Relaxed crystal structures

Ge2TeS (Pm), relaxed in r2SCAN+rVV10:
{"group": "Pm", "cell": {"a": 4.488, "b": 3.923, "c": 6.166, "beta": 111.78}, "sites": [["Ge", "1a", 0, 0, 0], ["Ge", "1b", 0.6492, 0.5, 0.456], ["Te", "1a", 1.0825, 0, 0.4671], ["S", "1b", 0.3658, 0.5, 0.046]]}

Sn2TeS (Pm), relaxed in r2SCAN+rVV10:
{"group": "Pm", "cell": {"a": 4.57, "b": 4.237, "c": 6.369, "beta": 110.94}, "sites": [["Sn", "1a", 0, 0, 0], ["Sn", "1b", 0.6369, 0.5, 0.4971], ["Te", "1a", 1.1071, 0, 0.4862], ["S", "1b", 0.3921, 0.5, 0.0645]]}

Si2TeSe (Pm), relaxed in r2SCAN+rVV10:
{"group": "Pm", "cell": {"a": 4.427, "b": 3.874, "c": 6.013, "beta": 108.2}, "sites": [["Si", "1a", 0, 0, 0], ["Si", "1b", 0.6313, 0.5, 0.4549], ["Te", "1a", 1.051, 0, 0.4635], ["Se", "1b", 0.3752, 0.5, 0.0353]]}

Sn2TeSe (Pm), relaxed in r2SCAN+rVV10:
{"group": "Pm", "cell": {"a": 4.477, "b": 4.341, "c": 6.264, "beta": 92.31}, "sites": [["Sn", "1a", 0, 0, 0], ["Sn", "1b", 0.458, 0.5, 0.4711], ["Te", "1a", 0.9432, 0, 0.5083], ["Se", "1b", 0.4178, 0.5, 0.0219]]}

Si2TeSe (Pm), relaxed in PBEsol:
{"group": "Pm", "cell": {"a": 4.029, "b": 3.923, "c": 5.645, "beta": 92.3}, "sites": [["Si", "1a", 0, 0, 0], ["Si", "1b", 0.4602, 0.5, 0.4643], ["Te", "1a", -0.0605, 0, 0.5077], ["Se", "1b", 0.4177, 0.5, 0.0187]]}

Si2TeS (Pm), relaxed in r2SCAN+rVV10:
{"group": "Pm", "cell": {"a": 4.412, "b": 3.764, "c": 5.938, "beta": 110.72}, "sites": [["Si", "1a", 0, 0, 0], ["Si", "1b", 0.6223, 0.5, 0.4627], ["Te", "1a", 0.0516, 0, 0.4768], ["S", "1b", 0.3545, 0.5, 0.0587]]}
